Relaxed structures from a DFT study of a Si dangling bond (backed by two Si and one Ge, a model of the Pb1 centre) near the interface of SiO2 on Si0.5Ge0.5(001) strained to Si

They can include metastable forms and reference structures, such as a clean host or a free molecule. Learned potentials proposed many of the starting structures, and made any amorphous part.

A reaction's end (Ge44H7O69Si89, charge +1), relaxed in r2SCAN:
209
Lattice="10.8886 0 0 0 10.8886 0 0.5626 0.159 30.5215" pbc="T T T"
O 2.871 8.154 0.132
O 8.389 2.662 0.251
Si 4.396 4.15 0.632
Si 1.697 7.083 0.588
Si 3.942 9.316 0.621
Si 1.318 1.238 0.707
Si 9.141 9.098 0.746
Si 7.288 1.54 0.759
Si 9.456 3.777 0.84
Si 7.505 7.343 0.759
Si 2.802 5.394 1.873
Ge 5.626 8.226 1.941
Ge 5.726 2.8 2.042
Si 8.32 5.491 1.993
Ge 0.144 8.23 1.962
Si 2.815 10.873 1.997
Si 8.283 10.818 2.115
Ge 0.114 2.632 2.18
Ge 4.213 6.762 3.306
Ge 4.224 1.385 3.352
Si 1.54 4.081 3.399
Ge 9.721 6.787 3.426
Si 1.498 9.548 3.428
Si 7.029 4.155 3.47
Si 6.885 9.55 3.483
Ge 9.627 1.26 3.557
Si 2.885 8.172 4.742
Si 2.898 2.761 4.786
Ge 5.565 5.431 4.828
Si 8.315 8.188 4.791
Si 8.33 2.76 4.853
Ge 0.178 5.394 4.853
Ge 0.154 10.805 4.927
Ge 5.537 10.897 4.867
Ge 1.559 1.378 6.221
Ge 6.971 1.391 6.246
Si 4.205 4.08 6.234
Ge 1.579 6.812 6.215
Ge 6.985 6.82 6.22
Si 4.164 9.508 6.218
Si 9.672 4.063 6.257
Si 9.622 9.48 6.269
Si 2.882 5.417 7.64
Si 8.31 5.406 7.619
Ge 0.16 8.167 7.64
Ge 5.59 8.211 7.63
Si 2.849 10.85 7.626
Si 8.3 10.861 7.64
Ge 0.173 2.74 7.662
Ge 5.595 2.772 7.656
Ge 4.191 1.355 9.013
Ge 9.662 6.764 9.03
Si 1.521 9.524 9.046
Ge 9.648 1.344 9.06
Si 1.561 4.075 9.053
Si 6.994 4.094 9.059
Ge 4.219 6.804 9.055
Si 6.963 9.543 9.051
Si 2.899 2.739 10.449
Ge 11.049 5.38 10.448
Si 2.869 8.203 10.446
Si 8.315 8.168 10.397
Ge 5.566 10.889 10.442
Si 8.318 2.751 10.463
Ge 5.617 5.419 10.475
Ge 11.035 10.839 10.477
Ge 1.555 6.776 11.841
Si 9.611 9.479 11.823
Si 4.188 9.565 11.847
Ge 1.574 1.346 11.86
Ge 6.929 1.399 11.868
Si 4.234 4.07 11.866
Si 9.676 4.063 11.871
Ge 7.026 6.815 11.875
Ge 10.979 8.113 13.21
Ge 5.6 8.249 13.205
Si 8.23 10.806 13.177
Ge 11.077 2.728 13.256
Si 2.924 5.411 13.254
Si 8.369 5.411 13.283
Si 2.883 10.865 13.319
Ge 5.579 2.791 13.366
Ge 9.622 1.241 14.505
Si 1.594 4.074 14.641
Ge 4.285 6.851 14.626
Si 1.488 9.42 14.565
Si 7.033 4.152 14.731
Si 6.936 9.538 14.685
Ge 4.184 1.389 14.805
Ge 9.672 6.77 14.763
Si 10.968 10.715 15.848
Si 8.403 2.686 15.967
Si 2.821 8.137 15.996
Ge 11.168 5.39 16.108
Ge 5.849 5.723 16.112
Si 8.287 8.218 16.082
Si 3.015 2.971 16.18
Ge 5.593 10.871 16.194
O 1.096 0.875 16.591
Si 7.388 1.097 17.335
Si 10.108 3.618 17.256
Si 4.283 4.537 17.283
Si 9.503 9.708 17.345
Si 1.903 6.52 17.445
Si 3.973 9.582 17.395
Si 0.825 2.005 17.718
O 2.322 2.652 17.697
Ge 6.966 7.189 17.791
O 3.152 5.557 17.944
O 8.473 10.902 17.913
H 3.061 10.537 18.085
O 5.169 3.71 18.424
H 9.662 3.991 18.614
O 10.087 8.93 18.666
O 1.183 7.135 18.774
O 7.123 1.947 18.944
Si 5.359 8.553 18.911
O 11.222 1.227 19.054
Si 6.365 3.442 19.433
O 7.568 4.501 19.481
O 9.635 6.416 19.5
Si 10.705 7.649 19.461
H 7.812 1.635 19.585
Si 8.047 6.075 19.688
O 5.944 9.864 19.748
O 4.794 7.524 20.064
Si 10.885 1.267 20.627
O 9.248 1.179 20.906
O 5.782 3.128 20.869
O 11.082 8.162 20.945
O 0.581 2.646 21.198
Si 5.611 10.42 21.241
O 4.616 0.803 21.268
O 7.759 6.366 21.267
O 0.643 10.825 21.286
O 3.192 2.966 21.499
Si 4.649 2.351 21.746
Si 4.569 7.672 21.669
O 7.005 10.957 21.842
O 1.564 4.994 21.909
Si 10.911 9.454 21.902
O 3.042 7.273 21.995
Si 8.57 0.254 22.107
Si 1.726 3.375 22.079
O 4.921 9.212 22.07
O 9.313 9.709 22.087
O 5.531 6.687 22.501
Si 7.027 6.121 22.705
Si 2.323 6.089 22.834
O 6.987 4.544 23.107
O 5.178 2.546 23.257
O 0.741 9.195 23.309
O 8.773 0.975 23.522
O 1.485 2.847 23.579
O 3.465 5.246 23.612
O 1.345 6.724 23.938
O 7.719 6.954 23.901
Si 6.201 3.503 24.09
H 1.942 3.248 24.328
Si 0.661 8.083 24.482
O 10.022 7.745 24.788
O 7.205 2.544 24.907
Si 8.114 1.206 24.986
O 5.351 4.376 25.151
Si 3.922 5.123 25.152
Si 8.591 7.209 25.244
O 7.227 10.786 25.389
O 2.758 4.197 25.806
O 4.046 6.581 25.82
O 1.375 8.64 25.795
O 9.339 1.456 26.002
O 8.733 5.801 26.04
O 7.96 8.357 26.201
O 5.446 8.84 26.187
Si 6.892 9.559 26.414
H 2.838 10.62 26.378
O 0.777 2.682 26.662
Si 4.56 7.673 26.907
Si 2.163 9.452 26.953
Si 10.173 2.233 27.146
Si 2.052 3.563 27.119
O 9.376 3.604 27.503
Si 8.987 5.183 27.519
O 3.272 8.411 27.556
O 3.142 2.623 27.844
O 5.298 4.176 27.916
O 6.924 10.198 27.905
O 5.441 6.853 28.001
O 1.646 4.786 28.08
O 1.113 9.954 28.078
O 10.203 6.033 28.204
O 5.408 1.473 28.252
O 10.355 1.173 28.362
O 7.62 5.352 28.355
Si 4.591 2.839 28.525
Si 6.033 5.465 28.599
Si 6.176 0.246 28.994
Si 0.605 5.535 29.061
Si 11.025 10.763 29.083
O 9.915 9.741 29.688
O 1.423 6.729 29.782
O 5.114 10.219 29.812
H 7.764 7.275 29.851
O 7.267 0.918 29.971
O 4.443 3.14 30.11
O 10.939 4.463 30.123
H 2.452 2.288 30.222
O 5.747 5.407 30.2
O 0.94 0.341 30.4

A reaction's end (Ge44H7O69Si89, charge +1), relaxed in r2SCAN:
209
Lattice="10.8886 0 0 0 10.8886 0 0.5626 0.159 30.5215" pbc="T T T"
O 2.853 8.153 0.09
O 8.365 2.663 0.203
Si 1.681 7.076 0.529
Si 1.308 1.23 0.649
Si 4.386 4.132 0.578
Si 3.925 9.316 0.571
Si 7.273 1.533 0.708
Si 7.488 7.343 0.703
Si 9.127 9.097 0.689
Si 9.436 3.779 0.779
Si 2.79 5.388 1.815
Si 8.299 5.491 1.94
Ge 0.126 8.224 1.907
Ge 5.61 8.225 1.888
Si 2.803 10.874 1.949
Ge 5.708 2.787 1.997
Ge 0.098 2.63 2.115
Si 8.272 10.814 2.065
Ge 4.194 6.761 3.248
Ge 4.206 1.383 3.307
Si 1.52 4.08 3.339
Si 7.007 4.155 3.413
Ge 9.699 6.788 3.371
Si 1.478 9.549 3.37
Si 6.867 9.549 3.428
Ge 9.611 1.264 3.499
Si 2.876 2.763 4.735
Si 2.865 8.173 4.687
Si 8.295 8.19 4.741
Si 8.31 2.763 4.799
Ge 0.157 5.394 4.796
Ge 5.546 5.433 4.775
Ge 5.52 10.895 4.816
Ge 0.135 10.806 4.872
Ge 1.535 1.382 6.167
Ge 6.951 1.392 6.189
Si 4.183 4.086 6.179
Si 9.647 4.07 6.203
Ge 1.556 6.814 6.155
Ge 6.961 6.823 6.167
Si 4.143 9.51 6.163
Si 9.6 9.486 6.215
Ge 0.146 2.747 7.609
Ge 5.575 2.776 7.601
Si 2.859 5.425 7.587
Si 8.284 5.409 7.572
Ge 5.565 8.214 7.58
Ge 11.027 8.168 7.585
Si 2.828 10.855 7.573
Si 8.277 10.867 7.59
Ge 4.171 1.362 8.956
Ge 9.619 1.357 9.006
Si 1.534 4.087 8.994
Si 6.964 4.097 9.011
Ge 4.192 6.813 9.005
Ge 9.636 6.773 8.976
Si 1.498 9.529 8.989
Si 6.937 9.55 8.997
Si 8.289 8.176 10.344
Si 2.872 2.751 10.389
Si 8.291 2.758 10.423
Ge 5.579 5.422 10.429
Ge 11.026 5.392 10.4
Si 2.845 8.217 10.4
Ge 5.539 10.896 10.392
Ge 11.01 10.85 10.416
Ge 1.555 1.354 11.793
Ge 6.89 1.411 11.821
Si 4.186 4.075 11.821
Si 9.656 4.074 11.821
Ge 1.527 6.794 11.793
Ge 6.998 6.817 11.809
Si 9.587 9.499 11.763
Si 4.161 9.579 11.803
Ge 5.579 8.248 13.142
Si 8.194 10.814 13.125
Ge 11.063 2.732 13.209
Si 2.877 5.426 13.222
Si 8.338 5.418 13.225
Ge 10.959 8.15 13.157
Ge 5.526 2.797 13.317
Si 2.861 10.898 13.279
Ge 9.631 1.229 14.441
Si 1.468 9.456 14.52
Si 1.581 4.042 14.628
Ge 4.266 6.853 14.568
Si 6.907 9.531 14.619
Si 6.994 4.153 14.658
Ge 9.633 6.802 14.681
Ge 4.156 1.402 14.792
Si 10.941 10.723 15.839
Si 8.321 2.652 15.893
Si 2.822 8.175 15.924
Si 8.261 8.227 16.03
Ge 11.117 5.453 16.059
Ge 5.818 5.711 16.054
Ge 5.612 10.876 16.122
Si 3.01 2.998 16.219
O 1.037 0.937 16.551
Si 10.077 3.606 16.992
Si 4.27 4.594 17.324
Si 4.002 9.589 17.33
Si 9.45 9.723 17.324
Si 7.317 1.121 17.375
Si 1.884 6.59 17.37
Si 0.765 2.031 17.718
O 2.243 2.705 17.701
Ge 6.971 7.143 17.728
O 3.107 5.63 17.877
O 8.428 10.905 17.861
H 3.083 10.539 18.021
O 5.108 3.992 18.583
O 10.012 8.921 18.64
O 6.817 1.96 18.674
O 1.158 7.211 18.68
Si 5.381 8.538 18.854
O 11.154 1.23 19.013
Si 6.41 3.385 19.323
O 7.705 4.388 19.28
O 9.662 6.359 19.391
Si 10.671 7.644 19.404
Si 8.085 5.959 19.579
O 5.988 9.838 19.674
O 4.79 7.518 19.996
Si 10.944 1.239 20.62
O 5.955 3.134 20.834
O 11.056 8.113 20.896
O 9.363 1.205 21.003
O 0.752 2.591 21.122
O 4.705 0.824 21.18
O 7.771 6.241 21.154
Si 5.673 10.423 21.165
O 0.72 10.756 21.183
O 3.346 3.029 21.389
Si 4.598 7.681 21.607
Si 4.787 2.373 21.659
Si 10.949 9.424 21.844
O 7.065 10.901 21.801
O 1.631 4.962 21.875
Si 1.876 3.347 22
O 3.078 7.268 21.957
O 4.94 9.225 21.984
Si 8.617 0.249 22.096
O 9.368 9.703 22.077
O 5.587 6.711 22.427
Si 7.067 6.101 22.622
Si 2.369 6.075 22.792
O 7.01 4.556 23.11
O 5.244 2.533 23.204
O 0.795 9.155 23.242
O 8.767 0.93 23.54
O 1.687 2.763 23.49
O 3.524 5.255 23.575
O 7.809 6.961 23.776
O 1.38 6.696 23.899
H 10.277 3.685 23.969
Si 6.228 3.496 24.066
H 9.673 4.098 24.102
H 2.1 3.191 24.248
Si 0.705 8.064 24.43
O 10.072 7.737 24.781
O 7.23 2.556 24.909
Si 8.1 1.194 24.98
O 5.358 4.344 25.136
Si 3.942 5.108 25.121
Si 8.614 7.214 25.161
O 7.173 10.803 25.383
O 1.43 8.642 25.732
O 2.758 4.188 25.753
O 4.05 6.555 25.813
O 9.321 1.409 26.015
O 8.706 5.809 25.978
O 7.952 8.361 26.101
O 5.433 8.821 26.163
Si 6.878 9.545 26.37
H 2.871 10.62 26.378
O 0.776 2.664 26.608
Si 4.555 7.656 26.89
Si 2.179 9.446 26.916
Si 10.174 2.227 27.11
Si 2.05 3.549 27.059
O 9.383 3.609 27.444
Si 8.984 5.186 27.448
O 3.269 8.396 27.544
O 3.145 2.612 27.788
O 5.306 4.164 27.88
O 6.922 10.156 27.879
O 1.641 4.762 28.035
O 5.441 6.846 27.988
O 1.099 9.943 28.02
O 10.206 6.037 28.128
O 5.411 1.459 28.2
O 7.629 5.347 28.311
O 10.379 1.196 28.353
Si 4.592 2.825 28.47
Si 6.043 5.452 28.56
Si 6.171 0.228 28.943
Si 0.596 5.53 28.993
Si 11.027 10.757 29.034
O 9.904 9.743 29.636
O 1.415 6.72 29.723
H 7.745 7.275 29.795
O 5.095 10.22 29.767
O 7.257 0.901 29.927
O 4.433 3.122 30.059
O 10.91 4.474 30.066
H 2.428 2.279 30.154
O 5.762 5.382 30.165
O 0.952 0.301 30.363

A reaction's end (Ge44H7O69Si89, charge +1), relaxed in r2SCAN:
209
Lattice="10.8886 0 0 0 10.8886 0 0.5626 0.159 30.5215" pbc="T T T"
O 2.869 8.143 0.149
O 8.379 2.657 0.256
Si 4.398 4.131 0.629
Si 1.699 7.067 0.597
Si 3.934 9.306 0.646
Si 1.328 1.211 0.709
Si 7.283 1.531 0.765
Si 9.455 3.767 0.84
Si 7.504 7.333 0.762
Si 9.138 9.089 0.752
Si 2.808 5.38 1.875
Ge 5.628 8.215 1.948
Ge 5.721 2.786 2.049
Si 8.32 5.482 1.996
Ge 0.142 8.218 1.965
Si 2.816 10.862 2.021
Si 8.281 10.808 2.119
Ge 0.115 2.613 2.171
Ge 4.214 6.75 3.309
Ge 4.227 1.375 3.367
Si 1.541 4.064 3.395
Ge 9.72 6.777 3.43
Si 1.492 9.536 3.437
Si 7.027 4.146 3.47
Si 6.886 9.538 3.488
Ge 9.628 1.25 3.557
Si 2.887 8.162 4.744
Si 2.899 2.753 4.794
Ge 0.182 5.383 4.849
Ge 5.567 5.422 4.832
Si 8.317 8.18 4.797
Si 8.332 2.753 4.851
Ge 0.152 10.797 4.931
Ge 5.544 10.885 4.875
Ge 1.559 1.369 6.226
Ge 6.979 1.383 6.247
Si 4.208 4.073 6.239
Ge 1.582 6.802 6.214
Ge 6.986 6.811 6.223
Si 4.167 9.498 6.22
Si 9.675 4.056 6.255
Si 9.623 9.473 6.275
Si 2.885 5.413 7.643
Si 8.315 5.397 7.619
Ge 0.166 8.159 7.639
Ge 5.592 8.203 7.633
Si 2.853 10.842 7.627
Si 8.308 10.858 7.645
Ge 0.174 2.736 7.663
Ge 5.603 2.763 7.655
Ge 4.198 1.348 9.01
Ge 9.667 6.756 9.026
Si 1.527 9.516 9.047
Si 6.968 9.539 9.048
Ge 9.653 1.345 9.068
Si 1.563 4.071 9.052
Si 7.002 4.085 9.06
Ge 4.221 6.8 9.061
Si 2.909 2.739 10.44
Ge 11.052 5.377 10.449
Si 8.322 8.164 10.387
Ge 5.572 10.883 10.439
Si 8.323 2.749 10.476
Ge 5.623 5.411 10.471
Si 2.871 8.198 10.455
Ge 11.052 10.843 10.475
Si 9.62 9.481 11.804
Si 4.196 9.564 11.849
Ge 1.598 1.35 11.857
Ge 6.923 1.395 11.872
Si 4.237 4.067 11.864
Si 9.687 4.065 11.882
Ge 1.556 6.766 11.85
Ge 7.03 6.811 11.861
Ge 10.988 8.131 13.201
Ge 5.601 8.232 13.192
Si 8.239 10.796 13.159
Ge 11.106 2.731 13.256
Si 2.933 5.403 13.263
Si 8.368 5.421 13.281
Si 2.917 10.889 13.326
Ge 5.57 2.791 13.373
Ge 9.636 1.243 14.47
Si 1.522 9.434 14.543
Ge 4.292 6.842 14.631
Si 1.624 4.06 14.671
Si 7.028 4.154 14.719
Ge 9.663 6.804 14.747
Si 6.93 9.531 14.653
Ge 4.214 1.388 14.862
Si 10.947 10.675 15.8
Si 8.389 2.661 15.916
Si 2.849 8.17 15.988
Ge 11.182 5.44 16.064
Ge 5.821 5.682 16.126
Si 8.221 8.2 16.08
Ge 5.685 10.866 16.203
Si 3.033 2.966 16.274
O 0.998 0.824 16.673
Si 10.046 3.708 17.176
Si 9.468 9.685 17.293
Si 7.399 1.177 17.415
Si 4.261 4.571 17.392
Si 1.883 6.578 17.418
Si 4.019 9.611 17.383
Si 0.728 2.086 17.618
O 2.243 2.619 17.773
Ge 6.933 7.158 17.797
O 8.646 0.147 17.936
O 3.103 5.611 17.944
H 3.104 10.588 18.041
H 9.667 4.013 18.568
O 10.058 8.949 18.641
H 9.944 0.864 18.665
O 6.921 2.001 18.739
O 5.071 3.931 18.654
O 1.151 7.179 18.742
Si 5.365 8.562 18.924
O 10.824 1.257 19.002
Si 6.395 3.388 19.401
O 7.605 4.473 19.433
Si 10.67 7.663 19.435
O 9.614 6.425 19.48
Si 8.032 6.035 19.677
O 5.991 9.851 19.763
O 4.782 7.54 20.073
Si 10.878 1.306 20.712
O 0.806 2.646 20.948
O 5.943 3.072 20.901
O 11.062 8.176 20.917
O 9.327 1.308 21.145
Si 5.652 10.428 21.249
O 0.686 10.822 21.184
O 4.645 0.803 21.273
O 7.751 6.33 21.259
O 3.338 3.049 21.453
Si 4.761 2.356 21.732
Si 4.586 7.688 21.681
O 1.61 5.015 21.837
Si 10.931 9.471 21.865
O 7.032 10.961 21.884
Si 1.847 3.405 21.959
O 3.051 7.313 22.016
O 4.96 9.219 22.081
O 9.349 9.76 22.081
Si 8.578 0.287 22.201
O 5.532 6.682 22.507
Si 7.031 6.113 22.707
Si 2.316 6.112 22.809
O 6.997 4.552 23.158
O 5.214 2.53 23.274
O 0.775 9.226 23.266
O 1.485 2.8 23.407
O 3.429 5.259 23.612
O 8.754 0.919 23.655
O 1.283 6.73 23.876
O 7.74 6.968 23.881
Si 6.2 3.507 24.121
H 1.864 3.173 24.212
Si 0.659 8.112 24.441
O 10.012 7.834 24.773
O 7.194 2.565 24.974
Si 8.059 1.201 25.086
O 5.313 4.376 25.156
Si 3.881 5.112 25.151
Si 8.599 7.239 25.228
O 7.136 10.803 25.465
O 1.407 8.65 25.744
O 2.716 4.169 25.779
O 3.989 6.56 25.842
O 8.785 5.834 26.025
O 9.274 1.429 26.119
O 7.931 8.361 26.193
O 5.407 8.81 26.214
H 2.846 10.621 26.4
Si 6.846 9.537 26.45
O 0.754 2.655 26.66
Si 4.511 7.649 26.929
Si 2.147 9.452 26.942
Si 2.03 3.545 27.107
Si 10.157 2.239 27.199
O 9.387 3.634 27.519
Si 8.995 5.213 27.511
O 3.227 8.399 27.574
O 3.134 2.62 27.834
O 5.307 4.151 27.915
O 5.387 6.829 28.024
O 1.06 9.954 28.032
O 6.894 10.145 27.954
O 1.619 4.772 28.062
O 10.198 6.057 28.226
O 5.393 1.451 28.253
O 7.607 5.385 28.312
O 10.372 1.21 28.437
Si 4.583 2.823 28.52
Si 6.025 5.451 28.595
Si 6.156 0.232 29.015
Si 0.602 5.529 29.062
Si 11.026 10.757 29.093
O 9.91 9.743 29.697
O 1.439 6.708 29.785
O 5.086 10.23 29.844
H 7.761 7.265 29.854
O 7.255 0.915 29.976
O 4.433 3.129 30.106
O 10.934 4.454 30.122
H 2.454 2.264 30.222
O 5.768 5.376 30.201
O 0.99 0.28 30.399

A reaction's end (Ge44H7O69Si89, charge +1), relaxed in r2SCAN:
209
Lattice="10.8886 0 0 0 10.8886 0 0.5626 0.159 30.5215" pbc="T T T"
O 2.864 8.15 0.142
O 8.375 2.66 0.256
Si 4.398 4.137 0.63
Si 1.692 7.075 0.589
Si 3.934 9.313 0.628
Si 1.317 1.228 0.706
Si 9.135 9.094 0.747
Si 7.282 1.532 0.764
Si 9.445 3.775 0.839
Si 7.498 7.34 0.759
Si 2.8 5.386 1.869
Ge 5.62 8.221 1.942
Ge 5.718 2.789 2.049
Si 8.309 5.487 1.996
Ge 0.137 8.222 1.962
Si 2.81 10.869 2.005
Si 8.278 10.812 2.12
Ge 0.106 2.625 2.173
Ge 4.204 6.757 3.305
Ge 4.216 1.38 3.359
Si 1.532 4.074 3.394
Ge 9.711 6.783 3.427
Si 1.487 9.543 3.429
Si 7.018 4.151 3.471
Si 6.877 9.544 3.485
Ge 9.621 1.258 3.558
Si 2.875 8.168 4.741
Si 2.887 2.757 4.788
Ge 0.168 5.388 4.849
Ge 5.554 5.426 4.83
Si 8.305 8.183 4.793
Si 8.32 2.757 4.853
Ge 0.144 10.8 4.928
Ge 5.529 10.89 4.87
Ge 1.549 1.373 6.222
Ge 6.962 1.386 6.244
Si 4.193 4.077 6.235
Ge 1.567 6.808 6.211
Ge 6.973 6.816 6.22
Si 4.152 9.503 6.218
Si 9.66 4.061 6.257
Si 9.609 9.477 6.271
Si 2.867 5.415 7.639
Si 8.296 5.402 7.621
Ge 0.149 8.162 7.638
Ge 5.576 8.206 7.629
Si 2.838 10.847 7.628
Si 8.286 10.857 7.641
Ge 0.159 2.735 7.658
Ge 5.585 2.767 7.654
Ge 4.183 1.353 9.014
Si 1.545 4.071 9.048
Ge 9.646 6.764 9.03
Si 1.507 9.521 9.045
Ge 9.632 1.343 9.058
Si 6.978 4.089 9.061
Ge 4.202 6.803 9.054
Si 6.946 9.541 9.05
Si 2.885 2.738 10.443
Ge 11.031 5.373 10.444
Si 2.855 8.204 10.447
Si 8.297 8.168 10.395
Ge 5.553 10.886 10.448
Si 8.305 2.746 10.466
Ge 5.594 5.414 10.473
Ge 11.02 10.838 10.472
Ge 1.537 6.769 11.833
Si 9.592 9.485 11.818
Ge 1.564 1.344 11.851
Ge 6.917 1.398 11.874
Si 4.209 4.067 11.87
Si 9.662 4.06 11.874
Ge 7.002 6.81 11.864
Si 4.169 9.567 11.852
Ge 10.959 8.108 13.19
Ge 5.586 8.245 13.195
Si 8.217 10.805 13.189
Ge 11.075 2.725 13.254
Si 2.903 5.419 13.261
Si 8.338 5.403 13.273
Si 2.863 10.875 13.324
Ge 5.551 2.784 13.365
Ge 9.638 1.238 14.518
Si 1.457 9.418 14.546
Ge 4.268 6.855 14.625
Si 1.592 4.058 14.666
Si 6.995 4.158 14.725
Ge 9.618 6.79 14.733
Si 6.907 9.534 14.678
Ge 4.172 1.385 14.823
Si 10.945 10.676 15.871
Si 8.294 2.622 15.952
Si 2.809 8.169 15.979
Ge 11.142 5.456 16.085
Ge 5.816 5.718 16.115
Si 8.253 8.223 16.08
Si 3.043 2.988 16.223
Ge 5.604 10.871 16.189
O 1.141 0.776 16.619
Si 10.185 3.501 16.94
Si 4.261 4.591 17.358
Si 1.874 6.582 17.43
Si 3.978 9.59 17.392
Si 9.441 9.715 17.369
Si 7.306 1.111 17.455
Si 0.859 1.926 17.709
O 2.315 2.631 17.72
Ge 6.944 7.174 17.782
O 3.089 5.608 17.932
O 8.426 10.897 17.926
H 3.072 10.538 18.098
O 5.071 3.954 18.62
O 1.136 7.174 18.748
O 10.013 8.918 18.684
O 6.849 1.976 18.759
H 9.385 3.772 18.762
H 10.152 3.902 18.811
Si 5.357 8.552 18.914
O 11.15 1.264 19.041
Si 6.368 3.389 19.388
O 7.639 4.433 19.357
O 9.621 6.368 19.458
Si 10.653 7.641 19.46
Si 8.026 6.018 19.649
O 5.963 9.857 19.729
O 4.793 7.525 20.066
Si 10.941 1.253 20.651
O 5.907 3.149 20.897
O 11.04 8.123 20.948
O 9.358 1.222 21.031
O 0.73 2.619 21.146
O 4.683 0.83 21.25
O 7.738 6.282 21.228
Si 5.661 10.435 21.224
O 0.716 10.77 21.21
O 3.309 3.02 21.491
Si 4.757 2.376 21.737
Si 4.59 7.692 21.675
O 7.059 10.925 21.84
O 1.613 4.989 21.904
Si 10.944 9.442 21.886
O 3.064 7.289 22.014
Si 8.611 0.275 22.137
Si 1.831 3.373 22.061
O 4.944 9.234 22.05
O 9.365 9.732 22.122
O 5.559 6.714 22.509
Si 7.044 6.114 22.7
Si 2.349 6.093 22.839
O 7.004 4.559 23.162
O 5.239 2.533 23.272
O 0.799 9.18 23.281
O 1.571 2.818 23.549
O 8.756 0.966 23.576
O 3.491 5.258 23.624
O 1.351 6.712 23.937
O 7.786 6.97 23.851
Si 6.223 3.504 24.128
H 1.993 3.226 24.313
Si 0.695 8.089 24.471
O 10.055 7.784 24.807
Si 8.101 1.204 25.03
O 7.223 2.564 24.972
O 5.347 4.364 25.18
Si 3.925 5.119 25.168
Si 8.618 7.225 25.221
O 7.193 10.798 25.428
O 2.749 4.196 25.807
O 4.038 6.571 25.85
O 1.427 8.656 25.771
O 8.753 5.814 26.02
O 9.33 1.426 26.052
O 7.953 8.357 26.177
O 5.437 8.828 26.209
Si 6.883 9.549 26.427
H 2.865 10.633 26.423
O 0.779 2.668 26.666
Si 4.551 7.665 26.933
Si 2.175 9.457 26.962
Si 2.053 3.553 27.119
Si 10.175 2.231 27.164
O 9.386 3.613 27.498
Si 8.996 5.192 27.499
O 3.266 8.407 27.584
O 3.152 2.615 27.838
O 5.312 4.164 27.925
O 6.924 10.165 27.93
O 5.43 6.846 28.029
O 1.646 4.766 28.093
O 1.093 9.948 28.064
O 10.212 6.039 28.192
O 5.415 1.46 28.254
O 7.627 5.365 28.335
O 10.37 1.192 28.4
Si 4.598 2.828 28.523
Si 6.043 5.457 28.603
Si 6.174 0.232 29.001
Si 0.603 5.531 29.057
Si 11.027 10.759 29.087
O 9.91 9.743 29.693
O 1.423 6.722 29.782
O 5.103 10.22 29.822
H 7.758 7.271 29.851
O 7.263 0.905 29.981
O 4.442 3.129 30.11
O 10.92 4.47 30.124
H 2.445 2.281 30.219
O 5.771 5.384 30.209
O 0.96 0.309 30.405
